Relaxed structures: Cmc21 Ge2ON2(110) on Fd-3m Si(110)

3 cells of Ge2ON2(110) on 4 of Si(110), with [1-10] along [001]; the film is strained by +0.2% and −0.7% in the plane and +0.5% along its normal. The learned potential PET-MAD placed the film on the substrate, for up to three pairs of terminations. DFT then relaxed up to 6 Å on each side of the interface, with the rest of the substrate held and the rest of the film rigid, and the same atoms of each slab alone.

The interface (48 Ge, 8 H, 48 N, 24 O and 96 Si atoms), relaxed in r2SCAN+rVV10:
224
Lattice="0 5.431 0 -15.3612 0 0 0 0 56" pbc="T T F"
H -15.353 2.223 7.172
H -11.513 2.223 7.172
H -7.673 2.223 7.172
H -3.832 2.223 7.172
H -13.43 4.58 7.172
H -9.589 4.58 7.172
H -5.749 4.58 7.172
H -1.909 4.58 7.172
Si -13.434 0.02 8.387
Si -9.593 0.02 8.387
Si -5.753 0.02 8.387
Si -1.913 0.02 8.387
Si -15.353 1.355 8.389
Si -11.513 1.355 8.389
Si -7.672 1.355 8.389
Si -3.832 1.355 8.389
Si -15.355 2.723 10.288
Si -11.515 2.723 10.288
Si -7.675 2.723 10.288
Si -3.834 2.723 10.288
Si -13.434 4.077 10.287
Si -9.594 4.077 10.287
Si -5.754 4.077 10.287
Si -1.913 4.077 10.287
Si -13.439 0.004 12.202
Si -9.598 0.004 12.202
Si -5.758 0.004 12.202
Si -1.918 0.004 12.202
Si -15.357 1.359 12.2
Si -11.517 1.359 12.2
Si -7.677 1.359 12.2
Si -3.836 1.359 12.2
Si -11.521 2.716 14.115
Si -7.681 2.716 14.115
Si -3.84 2.716 14.115
Si 0 2.716 14.115
Si -13.441 4.073 14.115
Si -9.601 4.073 14.115
Si -5.76 4.073 14.115
Si -1.92 4.073 14.115
Si -13.441 0 16.035
Si -9.601 0 16.035
Si -5.76 0 16.035
Si -1.92 0 16.035
Si -11.521 1.358 16.035
Si -7.681 1.358 16.035
Si -3.84 1.358 16.035
Si 0 1.358 16.035
Si -11.521 2.716 17.955
Si -7.681 2.716 17.955
Si -3.84 2.716 17.955
Si 0 2.716 17.955
Si -13.441 4.073 17.955
Si -9.601 4.073 17.955
Si -5.76 4.073 17.955
Si -1.92 4.073 17.955
Si -13.441 0 19.875
Si -9.601 0 19.875
Si -5.76 0 19.875
Si -1.92 0 19.875
Si -11.521 1.358 19.875
Si -7.681 1.358 19.875
Si -3.84 1.358 19.875
Si 0 1.358 19.875
Si -11.521 2.716 21.796
Si -7.681 2.716 21.796
Si -3.84 2.716 21.796
Si 0 2.716 21.796
Si -13.441 4.073 21.796
Si -9.601 4.073 21.796
Si -5.76 4.073 21.796
Si -1.92 4.073 21.796
Si -13.441 0 23.716
Si -9.601 0 23.716
Si -5.76 0 23.716
Si -1.92 0 23.716
Si -11.521 1.358 23.716
Si -7.681 1.358 23.716
Si -3.84 1.358 23.716
Si 0 1.358 23.716
Si -7.685 2.796 25.528
Si -11.544 2.736 25.581
Si -9.63 4.078 25.63
Si -3.803 2.71 25.654
Si -0.007 2.706 25.652
Si -13.458 4.102 25.691
Si -5.733 4.079 25.663
Si -1.901 4.108 25.707
Si -7.746 1.4 27.347
Si -9.592 0.019 27.544
Si -11.489 1.419 27.489
Si -5.808 0.081 27.572
Si -3.819 1.327 27.57
Si -15.308 1.353 27.585
Si -13.407 5.419 27.683
Si -1.894 5.351 27.782
Si -7.811 2.799 29.192
Si -11.33 2.928 29.302
Si -4.03 2.607 29.527
Si -5.896 4.047 29.454
Si -15.065 2.64 29.559
Si -1.883 3.711 29.643
Si -9.584 4.485 29.725
Si -13.155 4.232 29.784
Ge -11.769 0.935 30.565
Ge -6.563 1.149 30.611
Ge -1.629 0.939 30.663
N -4.714 1.475 30.745
N -15.129 1.313 30.76
N -9.865 0.386 30.888
O -6.417 4.641 31.067
O -1.81 4.41 31.25
O -12.886 4.228 31.49
N -7.359 1.834 32.158
Ge -9.193 1.446 32.291
N -12.461 1.534 32.271
N -2.228 1.718 32.307
Ge -14.294 1.523 32.372
Ge -4.029 1.67 32.437
Ge -11.86 3.217 32.597
Ge -6.561 3.408 32.632
N -9.998 3.112 32.735
Ge -1.453 3.3 32.712
N -15.066 3.079 33.018
N -4.799 3.238 32.959
O -14.859 0.4 33.591
O -4.603 0.523 33.625
O -9.52 0.493 33.731
N -12.476 3.989 34.141
N -7.396 4.032 34.107
N -2.248 4.09 34.147
Ge -9.226 4.222 34.052
Ge -14.274 4.277 34.119
Ge -4.04 4.379 34.141
N -9.924 4.01 35.742
Ge -11.726 3.732 35.769
Ge -6.606 3.732 35.769
Ge -1.486 3.732 35.769
N -15.053 4.054 35.769
N -4.819 4.077 35.76
O -12.099 2.066 36.17
O -6.979 2.066 36.17
O -1.859 2.066 36.17
N -12.498 4.826 37.014
N -7.377 4.826 37.014
N -2.257 4.826 37.014
Ge -14.287 4.664 37.299
Ge -9.167 4.664 37.299
Ge -4.046 4.664 37.299
Ge -11.726 0.98 37.498
Ge -6.606 0.98 37.498
Ge -1.485 0.98 37.498
N -15.057 0.819 37.784
N -9.936 0.819 37.784
N -4.816 0.819 37.784
O -14.662 3.579 38.627
O -9.541 3.579 38.627
O -4.421 3.579 38.627
N -12.497 1.583 39.044
N -7.376 1.583 39.044
N -2.256 1.583 39.044
Ge -14.287 1.913 39.029
Ge -9.167 1.913 39.029
Ge -4.046 1.913 39.029
Ge -11.726 1.302 40.68
Ge -6.606 1.302 40.68
Ge -1.486 1.302 40.68
N -15.057 1.632 40.664
N -9.937 1.632 40.664
N -4.816 1.632 40.664
O -12.099 5.066 41.081
O -6.979 5.066 41.081
O -1.859 5.066 41.081
N -12.498 2.396 41.925
N -7.377 2.396 41.925
N -2.257 2.396 41.925
Ge -14.287 2.234 42.211
Ge -9.167 2.234 42.211
Ge -4.046 2.234 42.211
Ge -11.726 3.981 42.409
Ge -6.606 3.981 42.409
Ge -1.485 3.981 42.409
N -15.057 3.82 42.696
N -9.936 3.82 42.696
N -4.816 3.82 42.696
O -14.662 1.149 43.539
O -9.541 1.149 43.539
O -4.421 1.149 43.539
Ge -14.287 4.914 43.94
Ge -9.167 4.914 43.94
Ge -4.046 4.914 43.94
N -12.497 4.584 43.955
N -7.376 4.584 43.955
N -2.256 4.584 43.955
Ge -11.734 4.247 45.584
Ge -6.614 4.247 45.584
Ge -1.494 4.247 45.584
N -15.059 4.592 45.57
N -9.939 4.592 45.57
N -4.819 4.592 45.57
O -12.083 2.562 45.92
O -6.963 2.562 45.92
O -1.843 2.562 45.92
N -12.502 5.343 46.841
N -7.382 5.343 46.841
N -2.262 5.343 46.841
Ge -14.296 5.223 47.099
Ge -9.175 5.223 47.099
Ge -4.055 5.223 47.099
Ge -11.762 1.535 47.348
Ge -6.641 1.535 47.348
Ge -1.521 1.535 47.348
N -15.077 1.363 47.578
N -9.956 1.363 47.578
N -4.836 1.363 47.578
Ge -14.082 2.564 48.432
Ge -8.961 2.564 48.432
Ge -3.841 2.564 48.432
O -14.803 4.136 48.428
O -9.683 4.136 48.428
O -4.563 4.136 48.428
N -12.45 2.239 48.846
N -7.33 2.239 48.846
N -2.209 2.239 48.846

The strained slab of Cmc21 Ge2ON2(110) alone (48 Ge, 48 N and 24 O atoms), relaxed in r2SCAN+rVV10:
120
Lattice="0 5.431 0 -15.3612 0 0 0 0 32" pbc="T T F"
N -14.992 1.035 6.997
N -9.872 1.035 6.997
N -4.751 1.035 6.997
Ge -11.509 0.722 7.413
Ge -6.389 0.722 7.413
Ge -1.268 0.722 7.413
O -12.258 4.593 7.439
O -7.137 4.593 7.439
O -2.017 4.593 7.439
N -12.511 1.932 8.261
N -7.391 1.933 8.261
N -2.27 1.933 8.261
Ge -14.315 1.757 8.492
Ge -9.194 1.757 8.492
Ge -4.074 1.757 8.492
Ge -11.729 3.498 8.755
Ge -6.609 3.498 8.755
Ge -1.488 3.498 8.755
N -15.056 3.381 9.003
N -9.935 3.381 9.003
N -4.815 3.381 9.004
O -14.64 0.732 9.922
O -9.52 0.732 9.922
O -4.4 0.732 9.922
N -12.493 4.127 10.282
N -7.373 4.127 10.282
N -2.252 4.127 10.283
Ge -14.289 4.479 10.264
Ge -9.169 4.479 10.264
Ge -4.048 4.479 10.264
Ge -11.723 3.817 11.914
Ge -6.603 3.817 11.914
Ge -1.482 3.817 11.914
N -15.051 4.147 11.897
N -9.931 4.147 11.897
N -4.81 4.147 11.897
O -12.096 2.15 12.316
O -6.975 2.15 12.316
O -1.855 2.15 12.316
N -12.494 4.91 13.159
N -7.374 4.91 13.159
N -2.253 4.91 13.159
Ge -14.284 4.748 13.445
Ge -9.163 4.748 13.445
Ge -4.043 4.748 13.445
Ge -11.723 1.064 13.644
Ge -6.602 1.064 13.644
Ge -1.482 1.064 13.644
N -15.053 0.903 13.93
N -9.933 0.903 13.93
N -4.812 0.903 13.93
O -14.658 3.664 14.773
O -9.538 3.664 14.773
O -4.417 3.664 14.773
N -12.493 1.668 15.189
N -7.373 1.668 15.189
N -2.252 1.668 15.189
Ge -14.284 1.997 15.174
Ge -9.163 1.997 15.174
Ge -4.043 1.997 15.174
Ge -11.723 1.386 16.826
Ge -6.603 1.386 16.826
Ge -1.482 1.386 16.826
N -15.054 1.716 16.81
N -9.933 1.716 16.81
N -4.813 1.716 16.81
O -12.096 5.151 17.227
O -6.975 5.151 17.227
O -1.855 5.151 17.227
N -12.494 2.48 18.071
N -7.374 2.48 18.071
N -2.253 2.48 18.071
Ge -14.284 2.318 18.357
Ge -9.163 2.318 18.357
Ge -4.043 2.318 18.357
Ge -11.723 4.065 18.555
Ge -6.602 4.065 18.555
Ge -1.482 4.065 18.555
N -15.053 3.904 18.841
N -9.933 3.904 18.841
N -4.812 3.904 18.841
O -14.658 1.234 19.685
O -9.538 1.234 19.685
O -4.417 1.234 19.685
N -12.493 4.669 20.101
N -7.373 4.669 20.101
N -2.252 4.669 20.101
Ge -14.284 4.998 20.086
Ge -9.163 4.998 20.086
Ge -4.043 4.998 20.086
Ge -11.731 4.331 21.73
Ge -6.611 4.331 21.73
Ge -1.49 4.331 21.73
N -15.056 4.676 21.716
N -9.936 4.676 21.716
N -4.815 4.676 21.716
O -12.08 2.646 22.066
O -6.959 2.646 22.066
O -1.839 2.646 22.066
N -12.499 5.427 22.987
N -7.379 5.427 22.987
N -2.258 5.427 22.987
Ge -14.292 5.308 23.244
Ge -9.172 5.308 23.244
Ge -4.051 5.308 23.244
Ge -11.758 1.619 23.494
Ge -6.638 1.619 23.494
Ge -1.518 1.619 23.494
N -15.073 1.448 23.724
N -9.953 1.448 23.724
N -4.832 1.448 23.724
Ge -14.078 2.648 24.577
Ge -8.958 2.648 24.577
Ge -3.837 2.648 24.577
O -14.8 4.22 24.573
O -9.68 4.22 24.573
O -4.559 4.22 24.573
N -12.446 2.323 24.992
N -7.326 2.323 24.992
N -2.206 2.323 24.992
